Relaxed crystal structures

BaMg6Ge2 (P4/mmm), relaxed in r2SCAN:
{"group": "P4/mmm", "cell": {"a": 4.578, "c": 10.285}, "sites": [["Ba", "1a", 0, 0, 0], ["Mg", "1b", 0, 0, 0.5], ["Mg", "1d", 0.5, 0.5, 0.5], ["Mg", "4i", 0, 0.5, 0.2851], ["Ge", "2h", 0.5, 0.5, 0.1335]]}
